Relaxed point defects in SnSr3Nb8O24 (P1)

Each is one defect in a periodic cell, named by the atoms that it adds and removes. Nearby atoms may have rearranged, and its site needn't be the most stable one. Unless it was free, the lattice is the bulk crystal's, which may come from another functional.

Nb in place of one O atom (Nb17O47Sn2Sr6, charge +2, atomic moments summing to 0.8 μB), loosely relaxed in r2SCAN:
72
Lattice="7.6893 -5.6349 -0.0029 -7.6897 -5.6355 -0.0059 0.0613 0.0587 -11.0369" pbc="T T T"
O -0.297 -9.603 -10.725
Sn -5.609 -5.466 -10.687
Sn 1.7 -5.405 -10.698
O -3.36 -4.125 -10.708
O -0.311 -4.135 -10.677
O 4.259 -3.967 -10.742
O -1.896 -7.437 -9.598
Nb 3.7 -8.108 -9.487
Nb 0.135 -2.486 -9.486
O -1.895 -2.083 -9.454
Nb -3.729 -8.274 -9.434
Nb -0.093 -8.22 -9.421
O 2.005 -3.034 -9.388
O 1.903 -8.699 -9.346
Nb -1.972 -4.16 -9.012
O -4.311 -6.384 -8.743
O 0.499 -6.348 -8.713
O 0.419 -0.656 -8.708
O 3.487 -6.377 -8.593
O -0.428 -9.148 -7.808
O -0.32 -3.501 -7.752
O 4.34 -3.546 -7.807
O -1.92 -5.498 -7.374
Nb -4 -5.397 -7.16
Nb 0.048 -11.031 -7.077
O 5.834 -5.802 -7.097
Nb 0.191 -5.375 -7.081
Nb 3.891 -5.411 -7.014
O -5.74 -4.642 -6.951
O 1.999 -4.761 -6.885
Sr -1.866 -8.244 -5.872
O -3.987 -6.865 -5.846
O 0.261 -6.85 -5.817
O 3.651 -6.87 -5.76
Sr -1.817 -2.579 -5.797
O 0.371 -1.183 -5.8
O -3.543 -4.351 -5.295
O -0.228 -10.001 -5.189
O -0.198 -4.382 -5.205
O 4.18 -4.383 -5.165
Sr 1.972 -8.617 -5.054
Sr 2 -2.998 -5.068
O -1.863 -6.437 -4.064
O 5.841 -6.439 -4.056
Nb -3.671 -5.823 -4.027
Nb 0.112 -5.82 -3.937
Nb 4.032 -5.844 -3.876
O 1.983 -5.465 -3.878
O -5.704 -5.424 -3.889
Nb 0.109 -0.139 -3.896
O -4.216 -7.668 -3.192
O 0.432 -7.716 -3.179
O 3.49 -7.705 -3.155
O 0.421 -2.081 -3.213
O -3.398 -4.84 -2.391
O -0.353 -10.557 -2.263
O -0.369 -4.866 -2.333
O 4.271 -4.894 -2.258
O -1.91 -8.306 -1.67
Nb -0.026 -8.67 -1.587
Nb -3.93 -3.087 -1.582
Nb -0.051 -3.009 -1.642
Nb 3.702 -3.043 -1.586
O -1.902 -2.596 -1.61
O 1.946 -9.314 -1.361
O 1.898 -3.677 -1.389
Sr -1.95 -5.992 -0.72
Sr 5.753 -5.88 -0.353
O -4.162 -7.218 -0.308
O 0.282 -7.207 -0.286
O 0.305 -1.626 -0.26
O 3.603 -7.28 -0.246

Nb in place of one O atom (Nb17O47Sn2Sr6, charge +4, atomic moments summing to 0.9 μB), loosely relaxed in r2SCAN:
72
Lattice="7.6893 -5.6349 -0.0029 -7.6897 -5.6355 -0.0059 0.0613 0.0587 -11.0369" pbc="T T T"
O -0.199 -9.615 -10.789
O -3.528 -4 -10.772
O -0.199 -3.998 -10.788
O 4.207 -3.999 -10.79
Sn 2.006 -5.553 -10.633
Sn -5.646 -5.319 -10.226
O -1.842 -7.588 -9.622
O -1.844 -1.962 -9.622
Nb -3.636 -8.223 -9.453
Nb 0.119 -8.241 -9.476
Nb 4.068 -8.198 -9.471
O 1.988 -8.725 -9.375
O 2.01 -2.958 -9.367
Nb 0.16 -2.625 -9.435
O 3.457 -6.372 -8.752
O 0.469 -6.342 -8.759
O -4.214 -6.342 -8.723
O 0.482 -0.683 -8.747
O -0.358 -9.19 -7.857
O 4.323 -3.573 -7.851
O -3.387 -3.569 -7.842
O -0.354 -3.538 -7.842
Nb -0.031 -11.015 -7.178
O -1.905 -5.809 -7.12
O 5.823 -5.817 -7.132
Nb -0.014 -5.428 -7.143
Nb 3.722 -5.396 -7.123
Nb -3.924 -5.345 -7.121
O -5.732 -4.805 -6.922
O 1.947 -4.776 -6.934
Sr -1.872 -8.222 -6.024
Sr -1.907 -2.586 -6.008
O 0.309 -6.809 -5.809
O 3.616 -6.816 -5.803
O 0.33 -1.183 -5.753
O -4.1 -6.825 -5.735
O -0.208 -9.934 -5.233
O -3.56 -4.314 -5.198
O -0.253 -4.349 -5.217
O 4.164 -4.347 -5.223
Sr 1.952 -8.554 -5.147
Sr 1.945 -2.988 -5.106
Nb -3.526 -5.853 -4.092
Nb -0.212 -0.197 -4.121
O -1.816 -6.564 -4.05
O 5.744 -6.553 -4.023
Nb 0.08 -5.764 -3.949
Nb 3.887 -5.762 -3.943
O 1.968 -5.355 -3.863
O 0.471 -7.654 -3.192
O 3.425 -7.641 -3.182
O -4.451 -7.378 -2.978
O 0.62 -1.76 -2.965
O -0.433 -4.855 -2.35
O -0.149 -10.598 -2.297
O -3.692 -4.983 -2.298
O 4.334 -4.826 -2.345
Nb -5.779 -5.775 -2.186
O 1.935 -9.442 -1.664
O -1.907 -8.256 -1.712
O -1.926 -2.673 -1.701
Nb -0.033 -8.603 -1.637
Nb -3.834 -2.976 -1.623
O 1.936 -3.671 -1.496
Nb 0.05 -3.052 -1.527
Nb 3.769 -3.048 -1.52
Sr 5.826 -5.851 -0.413
Sr -1.923 -5.847 -0.403
O -4.128 -7.224 -0.258
O 0.377 -7.237 -0.307
O 3.505 -7.238 -0.299
O 0.307 -1.6 -0.267

Nb in place of one O atom (Nb17O47Sn2Sr6, charge +6, atomic moments summing to 0.8 μB), loosely relaxed in r2SCAN:
72
Lattice="7.6893 -5.6349 -0.0029 -7.6897 -5.6355 -0.0059 0.0613 0.0587 -11.0369" pbc="T T T"
O -0.194 -9.308 -10.844
O -3.555 -3.892 -10.799
O -0.248 -4.006 -10.711
O 4.194 -3.998 -10.741
Sn -5.7 -5.648 -10.616
Sn 1.927 -5.215 -10.108
O -1.834 -7.534 -9.655
O -1.898 -1.952 -9.616
Nb -3.629 -8.225 -9.455
O 1.931 -8.401 -9.408
Nb 3.94 -8.18 -9.433
O 1.966 -3.233 -9.371
Nb 0.003 -2.605 -9.422
Nb 0.059 -8.193 -9.26
O -4.282 -6.414 -8.768
O 0.435 -6.239 -8.787
O 3.432 -6.21 -8.847
O 0.477 -0.748 -8.742
O -3.464 -3.558 -7.894
O -0.372 -9.177 -7.774
O -0.383 -3.554 -7.797
O 4.34 -3.556 -7.829
O 5.792 -5.868 -7.194
O -1.9 -5.847 -7.161
Nb -0.04 -11.13 -7.119
Nb -4.008 -5.444 -7.127
Nb -0.091 -5.383 -7.078
Nb 3.757 -5.343 -7.122
O -5.77 -4.811 -6.965
O 1.943 -4.851 -6.943
Sr -1.937 -2.618 -6.002
Sr -1.91 -8.227 -5.91
O -4.098 -6.858 -5.811
O 3.612 -6.84 -5.794
O 0.311 -1.271 -5.804
O 0.284 -6.834 -5.708
O -3.56 -4.397 -5.259
O 4.182 -4.358 -5.259
O -0.245 -10.071 -5.236
O -0.296 -4.341 -5.205
Sr 1.945 -8.649 -5.149
Sr 1.971 -3.049 -5.086
O 5.835 -6.547 -4.1
Nb 4.115 -5.863 -4.093
O -1.879 -6.482 -4.025
Nb -3.773 -5.814 -3.968
Nb -0.099 -5.801 -4.013
Nb 0.129 -0.281 -4.023
O -5.73 -5.404 -3.865
O 1.945 -5.363 -3.849
O -4.226 -7.679 -3.196
O 0.466 -2.095 -3.17
O 3.245 -7.444 -3.04
O 0.626 -7.402 -2.726
O -0.503 -10.585 -2.392
O -3.393 -4.858 -2.359
O 4.069 -5.009 -2.266
O -0.086 -5.03 -2.147
Nb 2.064 -5.894 -1.865
Nb -0.067 -8.905 -1.686
O -1.913 -8.249 -1.663
O -1.9 -2.692 -1.662
Nb -3.997 -3.103 -1.589
Nb -0.045 -3.017 -1.578
Nb 3.804 -3.001 -1.603
O 1.895 -9.357 -1.515
O 1.979 -3.822 -1.493
O 3.387 -7.11 -0.486
Sr 5.714 -5.883 -0.375
Sr -1.982 -5.78 -0.42
O -4.223 -7.243 -0.29
O 0.366 -1.632 -0.256

Nb in place of one Sr atom (Nb17O48Sn2Sr5, charge +3), loosely relaxed in r2SCAN:
72
Lattice="7.6893 -5.6349 -0.0029 -7.6897 -5.6355 -0.0059 0.0613 0.0587 -11.0369" pbc="T T T"
O -3.314 -3.771 -10.836
O -0.411 -3.766 -10.836
O -0.264 -9.821 -10.738
O 4.229 -4.2 -10.727
Sn -6.047 -5.433 -10.645
Sn 2.311 -5.435 -10.646
O -1.876 -1.523 -9.885
O -1.855 -7.659 -9.626
O 2.032 -8.584 -9.515
O 1.948 -2.963 -9.504
Nb -3.685 -8.268 -9.448
Nb 0.017 -8.262 -9.442
Nb 3.906 -8.199 -9.429
Nb 0.099 -2.569 -9.419
O -4.157 -6.469 -8.673
O 0.42 -6.458 -8.665
O 3.456 -6.334 -8.747
O 0.483 -0.701 -8.739
O -3.341 -3.53 -7.894
O -0.405 -3.509 -7.887
O -0.32 -9.196 -7.833
O 4.29 -3.579 -7.828
O 5.8 -5.848 -7.151
Nb -0.034 -11.096 -7.078
O -1.884 -5.788 -7.138
Nb -0.021 -5.45 -7.104
Nb -3.948 -5.416 -7.106
Nb 3.73 -5.412 -7.063
O -5.724 -4.788 -6.968
O 1.939 -4.779 -6.96
Sr -1.887 -8.231 -5.916
Sr -1.884 -2.607 -5.886
O 3.596 -6.854 -5.785
O -4.085 -6.847 -5.78
O 0.309 -6.842 -5.768
O 0.328 -1.211 -5.773
O -0.239 -10.03 -5.216
O -3.546 -4.391 -5.233
O -0.218 -4.388 -5.227
O 4.138 -4.394 -5.194
Sr 1.95 -8.659 -5.125
Sr 1.962 -3.014 -5.102
O 5.809 -6.433 -4.133
O -1.886 -6.437 -4.05
Nb -3.673 -5.848 -3.97
Nb 0.119 -5.804 -3.949
Nb 4.041 -5.849 -3.913
Nb 0.096 -0.153 -3.891
O -5.741 -5.384 -3.793
O 1.959 -5.386 -3.783
O -4.224 -7.717 -3.182
O 0.408 -7.727 -3.183
O 3.445 -7.683 -3.22
O 0.412 -2.057 -3.211
O -3.341 -4.751 -2.352
O -0.475 -4.766 -2.355
O -0.511 -10.653 -2.192
O 4.425 -5.03 -2.15
O -1.923 -8.233 -1.716
O -1.92 -2.127 -1.66
Nb -0.056 -8.684 -1.604
Nb -3.987 -3.069 -1.636
Nb 0.127 -3.072 -1.633
Nb 3.877 -3.059 -1.598
O 1.935 -9.242 -1.392
O 1.912 -3.601 -1.394
Nb 5.762 -6.243 -0.544
O 3.758 -6.973 -0.365
Sr -1.917 -5.842 -0.375
O 0.079 -1.339 -0.352
O -4.044 -7.357 -0.284
O 0.207 -7.345 -0.281

Nb in place of one Sr atom (Nb17O48Sn2Sr5, charge +2, atomic moments summing to 1 μB), loosely relaxed in r2SCAN:
72
Lattice="7.6893 -5.6349 -0.0029 -7.6897 -5.6355 -0.0059 0.0613 0.0587 -11.0369" pbc="T T T"
O -3.354 -3.831 -10.823
O -0.367 -3.833 -10.824
O -0.191 -9.778 -10.726
Sn 2.325 -5.439 -10.653
O 4.156 -4.144 -10.717
Sn -6.051 -5.443 -10.641
O -1.869 -1.621 -9.892
O -1.855 -7.668 -9.627
O 2.037 -8.546 -9.495
O 1.94 -2.929 -9.485
Nb -3.702 -8.246 -9.441
Nb 0.036 -8.241 -9.44
Nb 3.937 -8.199 -9.446
Nb 0.072 -2.571 -9.443
O -4.158 -6.433 -8.675
O 0.414 -6.418 -8.672
O 3.473 -6.319 -8.747
O 0.472 -0.685 -8.738
O -3.336 -3.519 -7.885
O -0.41 -3.502 -7.881
O -0.313 -9.179 -7.823
O 4.277 -3.558 -7.814
Nb -0.024 -11.078 -7.088
O -1.888 -5.778 -7.126
O 5.799 -5.826 -7.145
Nb -3.939 -5.397 -7.107
Nb -0.015 -5.425 -7.112
Nb 3.739 -5.404 -7.068
O -5.726 -4.774 -6.959
O 1.937 -4.77 -6.954
Sr -1.887 -8.224 -5.93
Sr -1.884 -2.593 -5.891
O -4.09 -6.838 -5.785
O 0.309 -6.835 -5.778
O 3.596 -6.847 -5.79
O 0.325 -1.199 -5.773
O -0.241 -10.023 -5.204
O -3.546 -4.378 -5.226
O -0.223 -4.377 -5.223
O 4.136 -4.388 -5.19
Sr 1.949 -8.651 -5.117
Sr 1.96 -3.006 -5.1
O -1.887 -6.445 -4.069
O 5.806 -6.425 -4.118
Nb -3.675 -5.843 -3.966
Nb 0.109 -5.806 -3.954
Nb 4.029 -5.841 -3.9
Nb 0.094 -0.155 -3.887
O -5.741 -5.385 -3.803
O 1.957 -5.394 -3.798
O -4.228 -7.704 -3.186
O 0.403 -7.724 -3.191
O 3.455 -7.685 -3.228
O 0.408 -2.063 -3.222
O -0.467 -4.802 -2.352
O -3.35 -4.787 -2.345
O -0.509 -10.656 -2.179
O 4.404 -5.016 -2.155
O -1.923 -8.254 -1.699
O -1.915 -2.307 -1.653
Nb -0.036 -8.681 -1.603
Nb -3.966 -3.071 -1.632
Nb 0.105 -3.08 -1.637
Nb 3.861 -3.043 -1.593
O 1.931 -9.235 -1.415
O 1.918 -3.605 -1.416
Nb 5.774 -6.284 -0.601
O 3.708 -7.035 -0.36
Sr -1.917 -5.846 -0.373
O -4.041 -7.325 -0.285
O 0.198 -7.326 -0.285
O 0.145 -1.408 -0.341

Nb in place of one Sn atom (Nb17O48SnSr6, charge +3), relaxed in r2SCAN:
72
Lattice="7.6893 -5.6349 -0.0029 -7.6897 -5.6355 -0.0059 0.0613 0.0587 -11.0369" pbc="T T T"
O -0.221 -9.359 -10.82
O -0.349 -4.011 -10.785
O -3.487 -3.774 -10.823
Nb 2.052 -5.551 -10.73
O 4.321 -4.062 -10.698
Sn -5.683 -5.715 -10.552
O -1.854 -7.525 -9.611
O -1.838 -1.926 -9.595
O 1.962 -3.522 -9.47
Nb -3.559 -8.278 -9.433
Nb 0.194 -8.148 -9.368
Nb 4.066 -8.124 -9.403
Nb 0.192 -2.767 -9.427
O 2.009 -8.512 -9.336
O 3.36 -6.195 -8.89
O 0.543 -6.205 -8.804
O -4.318 -6.477 -8.724
O 0.544 -0.85 -8.736
O -0.329 -9.186 -7.876
O -3.394 -3.577 -7.875
O -0.395 -3.547 -7.797
O 4.332 -3.549 -7.776
Nb -0.045 -11.115 -7.173
O -1.912 -5.879 -7.207
O 5.804 -5.856 -7.247
Nb -3.977 -5.436 -7.121
Nb -0.067 -5.435 -7.106
Nb 3.688 -5.372 -7.122
O -5.747 -4.816 -6.988
O 1.93 -4.795 -6.899
Sr -1.878 -8.233 -5.896
O 3.616 -6.84 -5.857
Sr -1.912 -2.602 -5.941
O -4.104 -6.858 -5.774
O 0.29 -6.836 -5.802
O 0.308 -1.233 -5.8
O -0.235 -10.056 -5.292
O -3.561 -4.404 -5.254
O -0.266 -4.385 -5.253
O 4.149 -4.386 -5.253
Sr 1.942 -8.641 -5.151
Sr 1.954 -3.025 -5.091
O 5.824 -6.457 -4.1
O -1.921 -6.43 -4.044
Nb -3.694 -5.841 -3.971
Nb 4.04 -5.825 -3.967
Nb 0.108 -0.206 -4.012
Nb 0.111 -5.758 -3.933
O -5.753 -5.408 -3.855
O 1.957 -5.376 -3.859
O 0.352 -7.658 -3.214
O 3.453 -7.651 -3.239
O -4.294 -7.716 -3.09
O 0.459 -2.085 -3.137
O -0.414 -10.407 -2.378
O -0.461 -4.803 -2.349
O 4.372 -4.842 -2.349
O -3.462 -4.741 -2.343
Nb -0.024 -8.692 -1.669
O -1.974 -8.14 -1.554
Nb 3.862 -3.091 -1.565
Nb -4 -3.002 -1.631
Nb -0.177 -2.999 -1.592
O -1.936 -2.402 -1.595
O 1.885 -9.111 -1.448
O 2.034 -4.304 -1.054
Sr -1.992 -5.808 -0.401
O 3.352 -6.904 -0.313
O 0.603 -6.822 -0.275
Sr 5.891 -5.808 -0.308
O -4.296 -7.357 -0.204
O 0.459 -1.694 -0.236

Sn in place of one O atom (Nb16O47Sn3Sr6, charge +2), loosely relaxed in r2SCAN:
72
Lattice="7.6893 -5.6349 -0.0029 -7.6897 -5.6355 -0.0059 0.0613 0.0587 -11.0369" pbc="T T T"
O -0.182 -9.599 -10.788
O -0.186 -4.065 -10.754
O -3.564 -4.007 -10.757
O 4.231 -4.034 -10.767
Sn 1.953 -5.459 -10.667
Sn -5.63 -5.266 -10.252
O -1.834 -7.593 -9.584
O -1.844 -1.986 -9.6
Nb -3.645 -8.258 -9.465
Nb 0.101 -8.213 -9.468
Nb 4.042 -8.18 -9.459
Nb 0.14 -2.652 -9.455
O 1.993 -8.638 -9.378
O 2.015 -3.001 -9.382
O -4.179 -6.378 -8.707
O 3.478 -6.363 -8.719
O 0.471 -6.318 -8.745
O 0.447 -0.732 -8.725
O -0.331 -9.192 -7.857
O -3.389 -3.568 -7.84
O 4.338 -3.577 -7.84
O -0.356 -3.53 -7.827
Nb -0.025 -11.048 -7.169
O -1.884 -5.803 -7.121
O 5.812 -5.812 -7.119
Nb -3.925 -5.372 -7.116
Nb -0.002 -5.415 -7.132
Nb 3.727 -5.387 -7.104
O -5.731 -4.804 -6.949
O 1.951 -4.742 -6.918
Sr -1.859 -8.234 -6.036
Sr -1.915 -2.604 -6.005
O -4.082 -6.835 -5.767
O 0.347 -6.808 -5.816
O 3.587 -6.821 -5.803
O 0.34 -1.174 -5.765
O -0.198 -9.967 -5.228
Sr 1.953 -8.572 -5.155
O -3.594 -4.353 -5.2
O -0.261 -4.349 -5.217
O 4.174 -4.35 -5.225
Sr 1.947 -2.967 -5.099
O -1.786 -6.558 -4.131
O 5.72 -6.558 -4.104
Nb -3.504 -5.886 -4.05
Nb -0.237 -0.209 -4.069
Nb 0.093 -5.755 -3.942
Nb 3.883 -5.756 -3.934
O 1.971 -5.317 -3.851
O -4.232 -7.613 -3.158
O 0.467 -7.64 -3.218
O 3.435 -7.628 -3.205
O 0.401 -2.01 -3.156
O -0.323 -10.496 -2.373
O -3.521 -4.895 -2.361
O -0.443 -4.901 -2.325
O 4.355 -4.859 -2.326
Sn -5.77 -5.758 -2.083
O -1.902 -8.206 -1.677
O -1.929 -2.644 -1.653
Nb -0.027 -8.559 -1.626
Nb -0.001 -3.04 -1.578
Nb 3.771 -3.046 -1.55
Nb -3.885 -2.945 -1.608
O 1.928 -9.217 -1.545
O 1.938 -3.675 -1.442
Sr 5.825 -5.854 -0.382
Sr -1.941 -5.844 -0.376
O 0.322 -7.174 -0.287
O 3.566 -7.192 -0.28
O 0.228 -1.651 -0.258
O -4.052 -7.263 -0.247

Sn in place of one O atom (Nb16O47Sn3Sr6, charge +4), loosely relaxed in r2SCAN:
72
Lattice="7.6893 -5.6349 -0.0029 -7.6897 -5.6355 -0.0059 0.0613 0.0587 -11.0369" pbc="T T T"
O -0.217 -9.246 -10.891
O -0.174 -4.007 -10.766
O -3.578 -4.062 -10.738
O 4.181 -3.964 -10.687
Sn -5.561 -5.57 -10.598
Sn 2.17 -5.155 -9.896
O -1.817 -7.506 -9.642
O -1.846 -1.995 -9.597
Nb 0.077 -2.6 -9.482
O 1.973 -8.461 -9.371
Nb 4.024 -8.249 -9.436
Nb -3.591 -8.15 -9.396
Nb 0.101 -8.232 -9.285
O 2.005 -2.955 -9.327
O -4.258 -6.314 -8.775
O 0.381 -6.312 -8.831
O 0.434 -0.681 -8.781
O 3.593 -6.346 -8.699
O -0.378 -3.565 -7.868
O -0.411 -9.203 -7.799
O -3.408 -3.59 -7.836
O 4.332 -3.55 -7.819
Nb -0.026 -11.117 -7.155
O -1.936 -5.865 -7.169
Nb -0.116 -5.399 -7.168
O 5.807 -5.864 -7.13
Nb -4.009 -5.415 -7.074
O 1.95 -4.865 -7.064
Nb 3.785 -5.396 -7.016
O -5.787 -4.778 -6.948
Sr -1.935 -2.62 -5.982
Sr -1.936 -8.245 -5.897
O -4.151 -6.858 -5.799
O 3.594 -6.862 -5.764
O 0.27 -6.845 -5.84
O 0.332 -1.27 -5.822
O -0.269 -4.367 -5.309
O -0.273 -10.067 -5.242
O -3.588 -4.391 -5.229
O 4.135 -4.393 -5.203
Sr 1.918 -8.624 -5.11
Sr 1.953 -3.089 -5.097
O 5.812 -6.514 -4.114
O -1.954 -6.437 -4.118
Nb -0.139 -5.851 -4.101
Nb 0.084 -0.281 -4.068
Nb 4.056 -5.885 -3.944
Nb -3.83 -5.798 -3.917
O 1.906 -5.481 -3.808
O -5.778 -5.372 -3.838
O -4.248 -7.675 -3.188
O 0.334 -7.704 -3.237
O 0.441 -2.106 -3.238
O 3.427 -7.646 -3.147
O -0.516 -10.63 -2.367
O -0.294 -4.955 -2.325
O -3.449 -4.889 -2.299
O 4.158 -4.937 -2.25
Nb -0.07 -8.916 -1.803
Sn 1.76 -5.831 -1.697
O -1.908 -2.686 -1.656
O -1.918 -8.196 -1.646
Nb -0.035 -2.974 -1.609
Nb 3.813 -2.977 -1.577
O 1.861 -9.162 -1.479
O 1.946 -3.694 -1.479
Nb -3.945 -3.043 -1.547
Sr -1.937 -5.787 -0.432
O -4.164 -7.19 -0.276
O 3.669 -7.249 -0.269
Sr 5.772 -5.845 -0.281
O 0.305 -1.593 -0.298

Sn in place of one O atom (Nb16O47Sn3Sr6, charge +5, atomic moments summing to 0.8 μB), loosely relaxed in r2SCAN:
72
Lattice="7.6893 -5.6349 -0.0029 -7.6897 -5.6355 -0.0059 0.0613 0.0587 -11.0369" pbc="T T T"
O -0.204 -9.226 -10.875
O -0.161 -4.016 -10.761
O -3.585 -4.05 -10.726
O 4.106 -4.01 -10.679
Sn -5.579 -5.573 -10.598
Sn 2.153 -5.141 -9.956
O -1.828 -7.521 -9.631
O -1.855 -1.996 -9.59
Nb 0.035 -2.612 -9.462
O 1.97 -8.452 -9.362
Nb -3.601 -8.164 -9.386
Nb 3.991 -8.244 -9.447
Nb 0.101 -8.202 -9.28
O 1.991 -3.14 -9.326
O 0.453 -6.242 -8.883
O -4.3 -6.376 -8.759
O 3.514 -6.256 -8.79
O 0.471 -0.733 -8.761
O -0.397 -9.196 -7.809
O -3.422 -3.584 -7.849
O -0.389 -3.566 -7.844
O 4.339 -3.545 -7.805
Nb -0.033 -11.123 -7.159
O -1.917 -5.878 -7.2
O 5.796 -5.88 -7.184
Nb -4.01 -5.418 -7.078
Nb -0.105 -5.399 -7.149
Nb 3.78 -5.382 -7.029
O 1.949 -4.871 -7.024
O -5.785 -4.793 -6.96
Sr -1.934 -2.626 -5.983
Sr -1.932 -8.238 -5.892
O -4.138 -6.853 -5.796
O 3.602 -6.858 -5.779
O 0.271 -6.846 -5.822
O 0.322 -1.27 -5.825
O -0.279 -10.075 -5.258
O -0.268 -4.381 -5.295
O -3.582 -4.393 -5.243
O 4.141 -4.397 -5.219
Sr 1.917 -8.625 -5.122
Sr 1.954 -3.082 -5.093
O 5.815 -6.517 -4.113
O -1.945 -6.432 -4.095
Nb -0.141 -5.86 -4.076
Nb 0.09 -0.28 -4.071
Nb 4.067 -5.891 -3.971
Nb -3.832 -5.787 -3.92
O 1.922 -5.476 -3.793
O -5.776 -5.361 -3.844
O -4.236 -7.665 -3.193
O 0.364 -7.687 -3.185
O 0.431 -2.098 -3.237
O 3.416 -7.639 -3.15
O -0.519 -10.637 -2.369
O -0.229 -4.983 -2.276
O -3.451 -4.891 -2.294
O 4.11 -4.947 -2.244
Nb -0.054 -8.934 -1.794
Sn 1.859 -5.708 -1.717
O -1.911 -2.704 -1.654
O -1.914 -8.21 -1.625
Nb -3.945 -3.04 -1.563
Nb -0.037 -2.96 -1.602
Nb 3.838 -2.948 -1.583
O 1.862 -9.171 -1.462
O 1.947 -3.633 -1.496
Sr -1.937 -5.774 -0.419
O -4.166 -7.199 -0.26
O 3.659 -7.244 -0.293
Sr 5.759 -5.84 -0.273
O 0.304 -1.596 -0.278

Sn in place of one Sr atom (Nb16O48Sn3Sr5, charge +2), loosely relaxed in r2SCAN:
72
Lattice="7.6893 -5.6349 -0.0029 -7.6897 -5.6355 -0.0059 0.0613 0.0587 -11.0369" pbc="T T T"
O -0.232 -9.765 -10.766
O 4.376 -4.23 -10.764
O -0.359 -3.883 -10.798
O -3.366 -3.84 -10.826
Sn 1.86 -5.609 -10.599
Sn -6.014 -5.45 -10.648
O -1.921 -1.588 -9.827
O -1.842 -7.66 -9.621
O 2.022 -8.564 -9.455
Nb 0.123 -2.584 -9.461
Nb -3.677 -8.265 -9.438
Nb 0.05 -8.285 -9.448
Nb 3.965 -8.219 -9.433
O 1.975 -3.029 -9.413
O 0.503 -0.684 -8.764
O -4.13 -6.511 -8.654
O 0.458 -6.392 -8.734
O 3.428 -6.358 -8.721
O -3.316 -3.558 -7.887
O -0.397 -3.513 -7.889
O -0.32 -9.192 -7.833
O 4.344 -3.607 -7.834
O 5.815 -5.862 -7.156
O -1.859 -5.821 -7.155
Nb -0.022 -11.102 -7.109
Nb -3.928 -5.418 -7.085
Nb -0.008 -5.431 -7.11
Nb 3.739 -5.411 -7.102
O -5.699 -4.792 -6.983
O 1.962 -4.766 -6.949
Sr -1.851 -8.223 -5.919
Sr -1.858 -2.599 -5.918
O -4.057 -6.859 -5.779
O 3.62 -6.855 -5.781
O 0.341 -6.817 -5.787
O 0.356 -1.213 -5.808
O -0.205 -10.021 -5.254
O -3.516 -4.397 -5.25
O -0.202 -4.366 -5.247
O 4.168 -4.39 -5.194
Sr 1.964 -8.649 -5.127
Sr 1.984 -3.008 -5.091
O -1.85 -6.421 -4.073
O 5.844 -6.424 -4.131
Nb 4.063 -5.871 -3.964
Nb -3.639 -5.849 -3.949
Nb 0.135 -5.747 -3.916
Nb 0.138 -0.14 -3.922
O -5.695 -5.392 -3.843
O 1.991 -5.365 -3.794
O -4.189 -7.701 -3.178
O 0.418 -7.666 -3.191
O 3.476 -7.697 -3.243
O 0.423 -2.043 -3.227
O -0.462 -4.73 -2.358
O -0.395 -10.517 -2.312
O -3.331 -4.771 -2.348
O 4.409 -5.024 -2.16
O -1.934 -8.203 -1.67
Nb -0.121 -8.641 -1.643
Nb -4.014 -3.063 -1.627
Nb 3.706 -3.117 -1.592
Nb -0.06 -2.914 -1.608
O 1.88 -3.599 -1.456
O -1.913 -2.091 -1.541
O 1.926 -9.228 -1.431
Sn 5.295 -6.009 -0.412
Sr -1.968 -5.864 -0.385
O 0.272 -7.263 -0.267
O 3.486 -7.071 -0.325
O 0.398 -1.524 -0.273
O -4.098 -7.41 -0.244

Sn in place of one Sr atom (Nb16O48Sn3Sr5, charge +1, atomic moments summing to 0.9 μB), loosely relaxed in r2SCAN:
72
Lattice="7.6893 -5.6349 -0.0029 -7.6897 -5.6355 -0.0059 0.0613 0.0587 -11.0369" pbc="T T T"
O -0.17 -9.69 -10.764
O 4.261 -4.148 -10.761
O -3.404 -3.886 -10.809
O -0.319 -3.92 -10.788
Sn -6.005 -5.471 -10.652
Sn 1.923 -5.588 -10.613
O -1.889 -1.755 -9.723
O -1.848 -7.646 -9.625
Nb -3.692 -8.266 -9.461
Nb 0.089 -2.599 -9.451
O 2.017 -8.548 -9.422
Nb 0.065 -8.25 -9.438
Nb 3.981 -8.24 -9.428
O 1.969 -2.985 -9.398
O 0.49 -0.676 -8.774
O -4.148 -6.459 -8.677
O 0.463 -6.356 -8.736
O 3.459 -6.359 -8.726
O -3.326 -3.574 -7.864
O -0.394 -3.523 -7.865
O -0.325 -9.18 -7.834
O 4.331 -3.593 -7.842
O -1.865 -5.832 -7.152
O 5.816 -5.844 -7.157
Nb -0.017 -11.092 -7.118
Nb -3.938 -5.427 -7.098
Nb -0.013 -5.434 -7.103
Nb 3.739 -5.406 -7.104
O -5.71 -4.785 -6.968
O 1.958 -4.766 -6.946
Sr -1.861 -8.228 -5.935
Sr -1.868 -2.592 -5.919
O -4.064 -6.867 -5.789
O 3.617 -6.854 -5.798
O 0.339 -6.831 -5.796
O 0.35 -1.217 -5.822
O -0.211 -10.019 -5.258
O -3.515 -4.395 -5.242
O -0.218 -4.37 -5.242
O 4.167 -4.384 -5.209
Sr 1.968 -8.648 -5.114
Sr 1.977 -3.01 -5.088
O -1.854 -6.44 -4.09
O 5.84 -6.428 -4.123
Nb -3.643 -5.852 -3.954
Nb 0.125 -5.763 -3.918
Nb 4.055 -5.849 -3.949
O -5.697 -5.404 -3.866
Nb 0.129 -0.142 -3.928
O 1.98 -5.376 -3.83
O -4.199 -7.69 -3.187
O 0.425 -7.663 -3.192
O 3.477 -7.684 -3.233
O 0.422 -2.046 -3.221
O -0.36 -10.481 -2.345
O -3.346 -4.796 -2.344
O -0.452 -4.78 -2.35
O 4.35 -4.96 -2.229
Nb -0.104 -8.622 -1.621
O -1.925 -8.199 -1.645
Nb -3.989 -3.063 -1.624
Nb 3.693 -3.091 -1.58
Nb -0.076 -2.942 -1.613
O -1.925 -2.286 -1.578
O 1.887 -3.617 -1.456
O 1.935 -9.211 -1.432
Sn 5.425 -6.015 -0.377
Sr -1.963 -5.868 -0.382
O -4.118 -7.337 -0.259
O 0.295 -7.216 -0.271
O 3.561 -7.083 -0.312
O 0.344 -1.53 -0.284
